Relaxed point defects in Cu2GeS3 (Imm2)

Each is one defect in a periodic cell, named by the atoms that it adds and removes. Nearby atoms may have rearranged, and its site needn't be the most stable one. Unless it was free, the lattice is the bulk crystal's, which may come from another functional.

He in place of one Ge atom (Cu18Ge8HeS27, charge -4), relaxed in r2SCAN:
54
Lattice="0 -11.1049 0 -5.6226 -5.5525 -7.9149 5.6226 -5.5525 -7.9149" pbc="T T T"
Cu -0.045 -14.768 -15.63
Cu 0.057 -18.654 -15.46
S -0.09 -20.658 -14.679
S -0.033 -12.891 -14.478
S 0.102 -16.643 -14.437
Cu 1.615 -20.293 -13.399
Cu -1.804 -12.92 -13.158
Cu 1.739 -12.906 -13.184
Ge -1.831 -16.615 -13.035
Ge 1.895 -16.608 -12.996
S -1.835 -18.518 -11.915
S 1.857 -18.532 -11.913
S 1.8 -10.975 -11.926
S -1.876 -14.753 -11.834
S 1.901 -14.733 -11.822
S -1.875 -11.004 -11.838
Cu -3.637 -18.505 -10.567
Cu -0.012 -18.498 -10.562
Cu -0.011 -14.812 -10.562
Cu -3.745 -14.781 -10.499
Ge 0.007 -11.082 -10.48
Cu 3.586 -7.448 -10.512
Cu 3.713 -14.794 -10.445
Ge -3.729 -11.098 -10.352
Ge 3.694 -11.157 -10.333
S 3.575 -16.668 -9.192
S -3.594 -16.633 -9.223
S 0.058 -12.914 -9.21
S -3.751 -9.212 -9.172
S 0.018 -9.23 -9.206
S 0.005 -16.633 -9.149
S 3.916 -12.975 -9.054
S -3.724 -12.941 -9.135
S 3.806 -9.253 -9.144
Cu -1.838 -12.931 -7.875
Cu 1.928 -12.948 -7.904
Cu -1.892 -9.193 -7.896
Cu 1.874 -9.208 -7.901
Ge -1.94 -5.527 -7.836
Ge 1.916 -5.543 -7.815
S -1.88 -14.792 -6.549
S 1.832 -14.793 -6.548
S -1.822 -11.036 -6.509
S 1.907 -11.049 -6.51
S 1.863 -7.361 -6.522
S -1.868 -7.335 -6.531
Cu 3.829 -14.783 -5.403
Cu -0.022 -7.385 -5.211
Cu -0.049 -3.726 -5.226
Ge 0.015 -11.095 -5.066
S 0.005 -12.947 -3.878
S 0 -9.226 -3.849
S 0.02 -5.532 -3.824
He 0.005 -1.508 -1.209

He in place of one Ge atom (Cu18Ge8HeS27, charge -2, atomic moments summing to 1.7 μB), loosely relaxed in r2SCAN:
54
Lattice="0 -11.1049 0 -5.6226 -5.5525 -7.9149 5.6226 -5.5525 -7.9149" pbc="T T T"
Cu 0.018 -18.622 -15.643
Cu -0.002 -14.736 -15.633
S -0.045 -20.478 -14.499
S 0.003 -16.648 -14.455
S -0.062 -12.917 -14.381
Cu 1.757 -20.326 -13.312
Cu 1.782 -12.956 -13.234
Ge -1.861 -16.635 -13.024
Ge 1.879 -16.637 -12.998
S -1.818 -18.519 -11.867
S 1.876 -18.531 -11.871
S 1.907 -14.763 -11.825
S -1.841 -14.749 -11.838
S -1.904 -11.013 -11.793
S 1.871 -11.033 -11.831
Cu -3.626 -18.461 -10.536
Cu 0.014 -18.479 -10.535
Cu 3.639 -18.476 -10.512
Cu -3.702 -14.784 -10.495
Cu 0.01 -14.808 -10.544
Cu 3.733 -14.802 -10.473
Ge 0.001 -11.088 -10.417
Ge -3.768 -11.084 -10.321
Ge 3.711 -11.101 -10.325
S -3.615 -16.602 -9.182
S 0.022 -12.932 -9.186
S 0.012 -9.219 -9.187
S 0.005 -16.619 -9.138
S 3.629 -16.622 -9.145
S 3.809 -12.954 -9.124
S -3.739 -12.942 -9.132
S -3.755 -9.193 -9.149
S 3.787 -9.211 -9.149
Cu -1.862 -12.94 -7.857
Cu 1.879 -12.933 -7.876
Cu -1.881 -9.193 -7.89
Cu 1.873 -9.196 -7.901
Ge -1.927 -5.513 -7.822
Ge 1.922 -5.514 -7.82
S -1.853 -14.783 -6.524
S 1.834 -14.774 -6.535
S -1.846 -11.04 -6.504
S 1.875 -11.035 -6.513
S -1.864 -7.338 -6.527
S 1.837 -7.344 -6.54
Cu 3.769 -14.779 -5.346
Cu -0.028 -7.38 -5.207
Cu 3.722 -7.367 -5.243
Cu -0.026 -3.682 -5.21
Ge 0.007 -11.08 -5.045
S 0.03 -12.925 -3.853
S 0.027 -9.21 -3.845
S -0.003 -5.505 -3.838
He 0.018 -1.523 -1.155

He in place of one Ge atom (Cu18Ge8HeS27, atomic moments summing to 1.7 μB), loosely relaxed in r2SCAN:
54
Lattice="0 -11.1049 0 -5.6226 -5.5525 -7.9149 5.6226 -5.5525 -7.9149" pbc="T T T"
Cu 0.049 -18.534 -15.716
He 0.079 -11.321 -15.699
S -0.006 -16.623 -14.479
S -0.079 -20.251 -14.403
S 0.002 -13.211 -14.263
Cu 1.759 -20.279 -13.289
Cu 1.869 -12.995 -13.174
Ge -1.874 -16.662 -13.067
Ge 1.891 -16.667 -13.03
S -1.812 -18.532 -11.857
S 1.859 -11.037 -11.852
S 1.935 -18.524 -11.84
S -1.857 -14.798 -11.837
S 1.917 -14.806 -11.809
S -1.915 -11.063 -11.83
Cu -3.675 -18.505 -10.57
Cu 0.038 -18.496 -10.577
Cu 0.003 -14.822 -10.569
Cu -3.737 -14.793 -10.546
Cu 3.761 -14.82 -10.495
Cu 3.753 -7.399 -10.512
Ge -3.784 -11.119 -10.389
Ge -0.014 -11.115 -10.429
Ge 3.713 -11.141 -10.382
S -3.544 -16.645 -9.308
S 3.605 -16.651 -9.2
S 0.01 -16.649 -9.178
S -3.742 -12.968 -9.18
S 0.013 -12.964 -9.21
S 3.806 -12.975 -9.155
S -3.763 -9.221 -9.212
S -0.011 -9.235 -9.226
S 3.752 -9.244 -9.202
Cu -1.865 -12.98 -7.905
Cu 1.88 -12.969 -7.921
Cu -1.906 -9.237 -7.936
Cu 1.84 -9.232 -7.945
Cu 5.589 -9.188 -7.899
Ge -1.921 -5.553 -7.874
Ge 1.908 -5.557 -7.859
S -1.901 -14.811 -6.57
S 1.836 -14.802 -6.584
S 1.854 -11.073 -6.552
S -1.874 -7.385 -6.589
S 1.866 -7.398 -6.578
S -1.86 -11.075 -6.545
Cu -0.055 -14.804 -5.301
Cu 3.701 -14.751 -5.315
Cu -0.024 -7.409 -5.286
Cu 3.731 -7.446 -5.275
Ge 0 -11.109 -5.087
S 0.043 -12.973 -3.897
S 0.018 -9.217 -3.912
S -0.024 -5.524 -3.899

He in place of one Ge atom (Cu18Ge8HeS27, charge +2), loosely relaxed in r2SCAN:
54
Lattice="0 -11.1049 0 -5.6226 -5.5525 -7.9149 5.6226 -5.5525 -7.9149" pbc="T T T"
S -0.006 -16.633 -14.409
S 0.007 -12.193 -14.331
S -0.033 -10.123 -14.257
Cu -1.796 -12.968 -13.264
Cu 1.811 -12.965 -13.219
Cu -1.866 -9.375 -13.168
Cu 1.815 -9.359 -13.237
Ge -1.901 -16.71 -13.03
Ge 1.897 -16.711 -13.029
S -1.821 -18.61 -11.877
S 1.851 -18.613 -11.889
S -1.799 -14.776 -11.918
S 1.858 -14.792 -11.901
S -1.916 -11.153 -11.702
S 1.889 -11.135 -11.705
Cu -3.704 -18.514 -10.581
Cu 3.672 -18.494 -10.564
Cu -3.647 -14.867 -10.6
Cu 3.666 -14.886 -10.565
Cu 0 -14.826 -10.561
Cu 0.002 -7.459 -10.545
Ge -0.013 -11.167 -10.299
Ge -3.769 -11.144 -10.323
Ge 3.729 -11.138 -10.333
S -3.586 -16.693 -9.241
S 0.023 -16.67 -9.178
S 3.655 -16.694 -9.168
S -3.706 -13.03 -9.16
S 3.729 -13.028 -9.172
S 0.002 -9.256 -9.154
S -3.724 -9.224 -9.171
S 3.715 -9.219 -9.181
S 0.014 -13.044 -9.132
Cu -1.885 -9.236 -7.871
Cu 1.851 -9.227 -7.872
Ge -1.912 -5.598 -7.869
Ge 1.913 -5.601 -7.85
Cu -1.869 -13.021 -7.843
Cu 1.874 -13.025 -7.845
S -1.888 -14.862 -6.549
S 1.896 -14.853 -6.54
S -1.864 -11.102 -6.529
S 1.861 -11.105 -6.531
S -1.879 -7.4 -6.534
S 1.879 -7.408 -6.515
Cu -0.019 -7.464 -5.255
Cu -0.019 -3.715 -5.289
Ge -0.001 -11.134 -5.083
S 0.014 -13 -3.879
S 0.026 -9.258 -3.878
S -0.015 -5.547 -3.849
He 0.027 -9.383 -0.961
Cu -0.002 -7.009 -0.197
Cu -0.016 -4.046 -0.211

He in place of one Ge atom (Cu18Ge8HeS27, charge -3, atomic moments summing to 0.8 μB), loosely relaxed in r2SCAN:
54
Lattice="0 -11.1049 0 -5.6226 -5.5525 -7.9149 5.6226 -5.5525 -7.9149" pbc="T T T"
Cu -0.02 -14.702 -15.717
Cu -0.006 -18.578 -15.56
S -0.009 -12.759 -14.633
S 0.031 -16.607 -14.46
S -0.044 -20.416 -14.353
Cu -1.733 -12.941 -13.266
Cu 1.696 -12.932 -13.261
Cu 1.809 -20.369 -13.239
Ge -1.853 -16.683 -13.019
Ge 1.87 -16.681 -13.005
S -1.839 -14.774 -11.901
S 1.855 -14.769 -11.897
S -1.852 -18.556 -11.845
S 1.898 -18.555 -11.839
S -1.899 -11.116 -11.798
S 1.858 -11.109 -11.838
Cu -3.655 -14.862 -10.567
Cu -0.014 -14.864 -10.561
Cu 3.626 -14.852 -10.534
Cu -3.7 -7.457 -10.5
Cu 3.701 -7.456 -10.477
Cu 0.003 -7.429 -10.545
Ge -0.008 -11.154 -10.424
Ge -3.751 -11.188 -10.325
Ge 3.715 -11.191 -10.332
S -3.565 -16.703 -9.215
S 0.012 -16.674 -9.154
S 3.583 -16.7 -9.179
S 0.021 -13.001 -9.196
S -3.737 -9.287 -9.162
S 0.019 -9.281 -9.202
S 3.786 -9.294 -9.152
S -3.753 -13.039 -9.132
S 3.807 -13.029 -9.113
Cu -1.873 -13.011 -7.869
Cu 1.871 -13.012 -7.876
Cu -1.874 -9.282 -7.889
Cu 1.866 -9.277 -7.898
Ge -1.918 -5.62 -7.827
Ge 1.91 -5.618 -7.811
S -1.86 -14.864 -6.551
S 1.836 -14.857 -6.541
S -1.836 -11.119 -6.502
S 1.888 -11.117 -6.508
S -1.857 -7.431 -6.536
S 1.869 -7.433 -6.521
Cu 3.727 -3.735 -5.269
Cu -0.019 -7.446 -5.216
Cu -0.035 -3.77 -5.226
Ge 0.007 -11.166 -5.049
S 0.008 -9.292 -3.874
S 0.018 -13.017 -3.849
S 0.005 -5.581 -3.837
He 0.013 -9.585 -1.159

He in place of one Ge atom (Cu18Ge8HeS27, charge -1, atomic moments summing to 0.8 μB), loosely relaxed in r2SCAN:
54
Lattice="0 -11.1049 0 -5.6226 -5.5525 -7.9149 5.6226 -5.5525 -7.9149" pbc="T T T"
Cu 0.04 -18.533 -15.702
S -0.005 -16.618 -14.478
S -0.065 -20.265 -14.402
S -0.005 -13.198 -14.284
Cu 1.776 -20.302 -13.294
Cu 1.848 -12.976 -13.182
Ge -1.874 -16.662 -13.058
Ge 1.887 -16.665 -13.025
S -1.826 -18.53 -11.869
S 1.924 -18.53 -11.852
S -1.854 -14.792 -11.846
S 1.914 -14.804 -11.819
S -1.922 -11.06 -11.839
S 1.867 -11.04 -11.848
Cu -3.676 -18.503 -10.567
Cu 0.03 -18.498 -10.58
Cu 0.004 -14.829 -10.562
Cu -3.73 -14.788 -10.546
Cu 3.752 -14.824 -10.501
Cu 3.74 -7.401 -10.511
Ge 3.721 -11.152 -10.378
Ge -3.784 -11.122 -10.379
Ge -0.02 -11.119 -10.442
S -3.53 -16.638 -9.305
S 0.013 -16.651 -9.176
S 3.589 -16.655 -9.203
S -3.739 -12.966 -9.174
S 0.018 -12.958 -9.212
S 3.808 -12.983 -9.154
S 3.748 -9.252 -9.206
S -3.759 -9.22 -9.211
S -0.008 -9.242 -9.234
Cu -1.864 -12.962 -7.898
Cu 1.882 -12.961 -7.914
Cu -1.898 -9.237 -7.935
Cu 1.844 -9.24 -7.942
Cu 5.594 -9.2 -7.9
Ge -1.918 -5.551 -7.867
He -5.535 -5.766 -7.827
Ge 1.907 -5.552 -7.848
S -1.889 -14.81 -6.578
S 1.827 -14.803 -6.578
S -1.872 -7.384 -6.579
S 1.855 -7.395 -6.574
S -1.855 -11.067 -6.536
S 1.858 -11.071 -6.544
Cu -0.055 -14.81 -5.291
Cu 3.709 -14.771 -5.328
Cu -0.025 -7.398 -5.27
Cu 3.736 -7.429 -5.279
Ge -0.001 -11.112 -5.075
S 0.033 -12.971 -3.891
S 0.017 -9.22 -3.904
S -0.014 -5.52 -3.901

He in place of one Ge atom (Cu18Ge8HeS27, charge +1, atomic moments summing to 2.5 μB), loosely relaxed in r2SCAN:
54
Lattice="0 -11.1049 0 -5.6226 -5.5525 -7.9149 5.6226 -5.5525 -7.9149" pbc="T T T"
Cu 0.015 -18.547 -15.776
Cu -0.007 -14.755 -15.796
He -0.079 -11.315 -15.711
S -0.009 -16.655 -14.469
S 0.004 -20.222 -14.4
S 0.033 -13.217 -14.253
Cu 1.825 -20.286 -13.247
Cu -1.867 -13.006 -13.191
Ge -1.887 -16.666 -13.049
Ge 1.875 -16.666 -13.041
S -1.837 -18.532 -11.832
S 1.907 -18.533 -11.834
S -1.868 -14.796 -11.825
S 1.899 -14.802 -11.819
S -1.895 -11.051 -11.831
S 1.885 -11.061 -11.822
Cu -3.702 -18.491 -10.56
Cu 0.023 -18.5 -10.568
Cu -0.004 -14.82 -10.573
Cu -3.747 -14.825 -10.541
Cu 3.755 -14.793 -10.527
Cu 3.743 -7.408 -10.509
Ge -3.771 -11.117 -10.393
Ge -0.012 -11.113 -10.417
Ge 3.737 -11.118 -10.379
S -3.612 -16.651 -9.256
S 3.536 -16.635 -9.277
S -0.018 -16.643 -9.181
S -3.735 -12.977 -9.192
S 0.023 -12.97 -9.207
S 3.78 -12.968 -9.169
S -3.754 -9.221 -9.215
S -0.002 -9.235 -9.211
S 3.766 -9.239 -9.176
Cu -1.863 -12.972 -7.922
Cu 1.872 -12.985 -7.909
Cu -1.9 -9.239 -7.939
Cu 1.848 -9.226 -7.93
Ge -1.94 -5.559 -7.874
Ge 1.887 -5.558 -7.869
S -1.881 -14.803 -6.588
S 1.876 -14.808 -6.571
S -1.857 -7.391 -6.589
S 1.893 -7.389 -6.576
S -1.865 -11.076 -6.539
S 1.859 -11.076 -6.547
Cu -0.033 -14.797 -5.317
Cu 3.773 -14.723 -5.339
Cu -3.72 -7.45 -5.261
Cu -0.003 -7.401 -5.295
Ge -0.004 -11.108 -5.09
S 0.021 -12.98 -3.902
S 0.016 -9.21 -3.923
S -0.011 -5.522 -3.906

He in place of one Ge atom (Cu18Ge8HeS27, charge -1, atomic moments summing to 0.9 μB), loosely relaxed in HSE06:
54
Lattice="0 -11.1049 0 -5.6226 -5.5525 -7.9149 5.6226 -5.5525 -7.9149" pbc="T T T"
Cu 0.013 -18.534 -15.758
He 0.14 -11.261 -15.602
S -0.046 -20.237 -14.389
S 0.009 -16.631 -14.44
S -0.01 -13.218 -14.265
Ge -1.876 -16.68 -13.053
Ge 1.887 -16.664 -13.028
S -1.844 -18.526 -11.898
S 1.909 -18.505 -11.877
S -1.856 -14.828 -11.865
S 1.909 -14.817 -11.855
S -1.903 -11.067 -11.793
S 1.887 -11.045 -11.796
Cu -3.702 -18.498 -10.558
Cu 0.011 -18.502 -10.586
Cu 0.008 -14.844 -10.575
Cu 3.723 -18.471 -10.501
Cu 3.753 -14.851 -10.501
Ge -3.769 -11.114 -10.366
Ge -0.008 -11.113 -10.419
Ge 3.737 -11.125 -10.366
S -3.559 -16.647 -9.256
S 0.018 -16.659 -9.164
S -3.743 -12.956 -9.207
S 3.779 -12.957 -9.193
S 0.012 -12.947 -9.24
S -0.008 -9.261 -9.246
S 3.746 -9.257 -9.221
S -3.763 -9.242 -9.224
S 3.642 -16.65 -9.139
Ge -1.902 -16.629 -7.882
Cu -1.872 -12.966 -7.908
Cu 1.866 -12.97 -7.914
Cu -1.893 -9.232 -7.941
Cu 1.844 -9.225 -7.941
Cu 5.592 -9.195 -7.909
Ge 1.906 -5.522 -7.863
S -1.87 -14.829 -6.596
S 1.808 -14.824 -6.588
S -1.877 -7.353 -6.617
S 1.855 -7.36 -6.6
S -1.855 -11.069 -6.506
S 1.864 -11.07 -6.511
Cu 3.711 -14.783 -5.367
Cu -3.811 -14.746 -5.392
Cu 3.7 -7.47 -5.296
Cu -3.747 -7.431 -5.286
Cu -0.032 -7.407 -5.3
Cu -0.053 -3.715 -5.264
Ge 0 -11.112 -5.073
S 0.012 -12.944 -3.903
S 0.009 -9.24 -3.937
S -0.007 -5.533 -3.854
Cu 1.875 -9.271 -2.638

He in place of one Ge atom (Cu18Ge8HeS27, charge -2, atomic moments summing to 1.6 μB), loosely relaxed in HSE06:
54
Lattice="0 -11.1049 0 -5.6226 -5.5525 -7.9149 5.6226 -5.5525 -7.9149" pbc="T T T"
Cu 0.022 -18.613 -15.702
Cu 0.02 -14.738 -15.618
S -0.044 -20.433 -14.474
S 0.019 -16.658 -14.423
S -0.078 -12.9 -14.386
Cu 1.781 -20.317 -13.319
Ge -1.85 -16.631 -13.022
Ge 1.882 -16.637 -12.986
S -1.812 -18.501 -11.891
S 1.876 -18.515 -11.886
S -1.832 -14.768 -11.871
S 1.901 -14.778 -11.854
S 1.886 -11.044 -11.76
S -1.899 -11.026 -11.741
Cu 0.017 -18.472 -10.528
Cu -3.611 -18.428 -10.54
Cu 3.621 -18.443 -10.493
Cu -3.692 -14.823 -10.505
Cu 0.015 -14.813 -10.543
Cu 3.724 -14.843 -10.47
Ge 0.007 -11.078 -10.388
Ge -3.754 -11.071 -10.301
Ge 3.724 -11.083 -10.306
S -3.732 -12.93 -9.169
S 0.013 -12.913 -9.202
S 3.787 -12.934 -9.16
S -3.755 -9.201 -9.168
S 0.007 -9.233 -9.195
S 3.79 -9.224 -9.158
S -3.615 -16.607 -9.125
S 0.007 -16.619 -9.121
S 3.638 -16.622 -9.073
Cu -1.867 -12.943 -7.859
Cu 1.874 -12.943 -7.883
Cu -1.885 -9.195 -7.879
Cu 1.876 -9.2 -7.9
Ge -1.905 -5.508 -7.811
Ge 1.903 -5.51 -7.804
S 1.802 -7.331 -6.558
S -1.848 -14.8 -6.536
S 1.815 -14.792 -6.548
S -1.849 -11.046 -6.46
S 1.881 -11.044 -6.472
S -1.853 -7.319 -6.543
Cu 3.747 -14.77 -5.357
Cu -3.827 -7.438 -5.391
Cu 3.682 -7.376 -5.278
Cu -0.036 -7.371 -5.19
Cu -0.03 -3.691 -5.202
Ge 0.012 -11.074 -5.031
S 0.026 -12.907 -3.876
S 0.023 -9.231 -3.858
S 0.001 -5.506 -3.787
He -0.003 -1.554 -1.286

He in place of one Ge atom (Cu18Ge8HeS27, atomic moments summing to 1.7 μB), relaxed in HSE06:
54
Lattice="0 -11.1049 0 -5.6226 -5.5525 -7.9149 5.6226 -5.5525 -7.9149" pbc="T T T"
Cu -0.008 -18.539 -15.783
He 0.15 -11.255 -15.608
S -0.052 -20.206 -14.385
S 0.003 -16.643 -14.443
S -0.01 -13.22 -14.258
Cu 1.799 -20.287 -13.291
Ge -1.874 -16.663 -13.058
Ge 1.89 -16.663 -13.033
S -1.828 -18.512 -11.869
S 1.917 -18.514 -11.868
S -1.851 -14.824 -11.862
S 1.907 -14.828 -11.848
S -1.897 -11.073 -11.785
S 1.88 -11.066 -11.792
Cu -3.697 -18.495 -10.56
Cu 0.029 -18.496 -10.574
Cu -3.74 -14.814 -10.56
Cu 0.01 -14.842 -10.575
Cu 3.74 -18.466 -10.501
Cu 3.758 -14.851 -10.509
Ge -3.778 -11.11 -10.379
Ge -0.007 -11.11 -10.404
Ge 3.727 -11.111 -10.371
S -3.546 -16.646 -9.273
S 0.019 -16.653 -9.155
S -3.759 -12.953 -9.208
S -0.002 -12.953 -9.234
S 3.76 -12.952 -9.208
S -0.01 -9.258 -9.234
S 3.75 -9.253 -9.217
S -3.764 -9.249 -9.221
S 3.644 -16.645 -9.14
Cu -1.882 -12.978 -7.922
Cu 1.858 -12.978 -7.929
Cu -1.898 -9.242 -7.934
Cu 1.847 -9.233 -7.939
Cu 5.592 -9.193 -7.904
Ge -1.904 -5.547 -7.878
Ge 1.91 -5.549 -7.862
S -1.885 -14.831 -6.597
S 1.835 -14.822 -6.595
S -1.875 -7.363 -6.611
S 1.853 -7.371 -6.597
S -1.857 -11.082 -6.505
S 1.866 -11.08 -6.511
Cu -0.048 -14.794 -5.302
Cu 3.704 -14.731 -5.342
Cu -3.744 -7.454 -5.285
Cu 3.699 -7.472 -5.298
Cu -0.033 -7.411 -5.299
Ge 0.003 -11.106 -5.076
S 0.026 -12.955 -3.913
S 0.011 -9.24 -3.935
S -0.02 -5.528 -3.859

He in place of one Ge atom (Cu18Ge8HeS27, charge -4), loosely relaxed in HSE06:
54
Lattice="0 -11.1049 0 -5.6226 -5.5525 -7.9149 5.6226 -5.5525 -7.9149" pbc="T T T"
Cu -0.04 -14.734 -15.603
Cu 0.03 -18.617 -15.505
S -0.065 -20.644 -14.714
S -0.029 -12.792 -14.546
S 0.038 -16.626 -14.388
Cu 1.639 -20.317 -13.401
Cu -1.79 -12.922 -13.219
Cu 1.713 -12.904 -13.213
Ge -1.837 -16.626 -12.983
Ge 1.876 -16.616 -12.969
S -1.821 -18.524 -11.927
S 1.864 -18.527 -11.933
S -1.866 -14.769 -11.855
S 1.906 -14.755 -11.848
S -1.876 -11.016 -11.795
S 1.838 -10.997 -11.848
Cu -3.616 -18.491 -10.561
Cu 0.005 -18.485 -10.552
Cu 0.002 -14.816 -10.558
Cu -3.727 -14.808 -10.48
Ge 0.003 -11.08 -10.46
Cu 3.585 -7.412 -10.507
Cu 3.722 -14.825 -10.449
Ge -3.719 -11.093 -10.333
Ge 3.7 -11.126 -10.327
S -3.567 -16.645 -9.176
S 0.038 -12.897 -9.222
S 0.012 -9.253 -9.217
S 3.808 -9.261 -9.162
S -3.771 -9.235 -9.18
S 3.586 -16.664 -9.138
S 0.011 -16.634 -9.121
S -3.752 -12.923 -9.146
S 3.876 -12.946 -9.108
Cu -1.856 -12.951 -7.88
Cu 1.913 -12.968 -7.905
Cu -1.896 -9.187 -7.898
Cu 1.88 -9.199 -7.904
Ge -1.915 -5.534 -7.818
Ge 1.908 -5.544 -7.803
S -1.877 -14.815 -6.556
S 1.831 -14.816 -6.555
S 1.894 -11.053 -6.466
S -1.842 -11.043 -6.466
S -1.872 -7.33 -6.537
S 1.855 -7.347 -6.53
Cu 3.845 -14.803 -5.444
Cu -0.027 -7.377 -5.221
Cu -0.043 -3.735 -5.238
Ge 0.014 -11.091 -5.046
S 0.018 -12.935 -3.905
S 0.015 -9.245 -3.871
S 0.013 -5.531 -3.784
He 0.002 -1.538 -1.289

He in place of one Ge atom (Cu18Ge8HeS27, charge +2), relaxed in HSE06:
54
Lattice="0 -11.1049 0 -5.6226 -5.5525 -7.9149 5.6226 -5.5525 -7.9149" pbc="T T T"
S -0.008 -16.606 -14.367
S -0.008 -12.252 -14.327
S -0.062 -10.24 -14.316
Cu 1.777 -9.4 -13.324
Cu 1.82 -13.012 -13.236
Cu -1.864 -9.39 -13.175
Ge -1.909 -16.71 -13.013
Ge 1.901 -16.717 -13.014
S -1.819 -18.596 -11.893
S 1.838 -18.628 -11.948
S -1.812 -14.81 -11.903
S 1.864 -14.823 -11.897
S -1.888 -11.16 -11.679
S 1.886 -11.143 -11.688
Cu -3.698 -18.481 -10.57
Cu 3.65 -18.472 -10.594
Cu -3.656 -14.872 -10.563
Cu 0.007 -14.841 -10.556
Cu 0.016 -7.46 -10.553
Cu 3.678 -14.901 -10.542
Ge 0.007 -11.158 -10.296
Ge -3.755 -11.119 -10.321
Ge 3.739 -11.111 -10.348
S -3.626 -16.686 -9.179
S -3.697 -12.978 -9.173
S 0.026 -13.02 -9.155
S 3.725 -12.978 -9.206
S 0.006 -9.278 -9.167
S -3.718 -9.233 -9.191
S 3.717 -9.22 -9.215
S 0.012 -16.689 -9.149
S 3.678 -16.706 -9.138
Cu -1.878 -9.243 -7.876
Cu 1.868 -9.234 -7.886
Ge -1.917 -5.587 -7.861
Ge 1.911 -5.591 -7.868
Cu -1.854 -13.016 -7.846
Cu 1.885 -13.014 -7.85
S -1.883 -14.88 -6.553
S 1.903 -14.874 -6.565
S -1.876 -7.386 -6.551
S -1.857 -11.105 -6.485
S 1.858 -11.104 -6.486
S 1.865 -7.387 -6.55
Cu 3.78 -7.465 -5.353
Cu -0.005 -14.808 -5.29
Cu -0.016 -7.487 -5.274
Ge -0.001 -11.127 -5.058
S 0.02 -12.975 -3.879
S 0.025 -9.271 -3.875
S 0.003 -5.55 -3.823
He 0.004 -9.276 -0.885
Cu -0.006 -6.948 -0.202
Cu -0.015 -4.003 -0.191

He in place of one Ge atom (Cu18Ge8HeS27, charge -3, atomic moments summing to 0.8 μB), loosely relaxed in HSE06:
54
Lattice="0 -11.1049 0 -5.6226 -5.5525 -7.9149 5.6226 -5.5525 -7.9149" pbc="T T T"
Cu -0.013 -14.631 -15.675
Cu -0.012 -18.629 -15.566
S -0.019 -12.635 -14.66
S -0.031 -20.522 -14.403
S 0.018 -16.627 -14.436
Cu 1.813 -20.396 -13.253
Cu -1.751 -12.942 -13.324
Cu 1.699 -12.935 -13.325
Ge -1.848 -16.685 -13.011
Ge 1.868 -16.684 -13
S -1.852 -18.546 -11.876
S 1.898 -18.546 -11.872
S -1.816 -14.788 -11.943
S 1.846 -14.783 -11.944
S 1.884 -11.127 -11.765
S -1.899 -11.128 -11.741
Cu -3.62 -14.879 -10.589
Cu 0 -14.88 -10.561
Cu 0.005 -7.425 -10.551
Cu 3.597 -14.883 -10.545
Cu -3.697 -7.435 -10.484
Cu 3.698 -7.424 -10.465
Ge -0.001 -11.151 -10.397
Ge -3.739 -11.171 -10.289
Ge 3.72 -11.167 -10.294
S -3.579 -16.684 -9.177
S -3.761 -13.026 -9.151
S 0.014 -12.985 -9.2
S -3.747 -9.295 -9.154
S 0.013 -9.3 -9.208
S 0.012 -16.682 -9.127
S 3.6 -16.689 -9.133
S 3.795 -13.016 -9.14
S 3.783 -9.296 -9.148
Cu -1.881 -13.033 -7.868
Cu 1.873 -13.034 -7.872
Cu -1.872 -9.267 -7.872
Cu 1.863 -9.265 -7.879
Ge -1.912 -5.607 -7.825
Ge 1.907 -5.609 -7.809
S -1.854 -14.892 -6.55
S 1.834 -14.887 -6.542
S -1.844 -11.129 -6.467
S 1.878 -11.128 -6.47
S -1.857 -7.395 -6.544
S 1.852 -7.401 -6.532
Cu 3.745 -3.759 -5.302
Cu -0.024 -7.434 -5.216
Cu -0.03 -3.782 -5.213
Ge 0.008 -11.16 -5.038
S 0.019 -12.994 -3.861
S 0.01 -9.308 -3.9
S 0.003 -5.585 -3.772
He -0.001 -9.581 -1.271
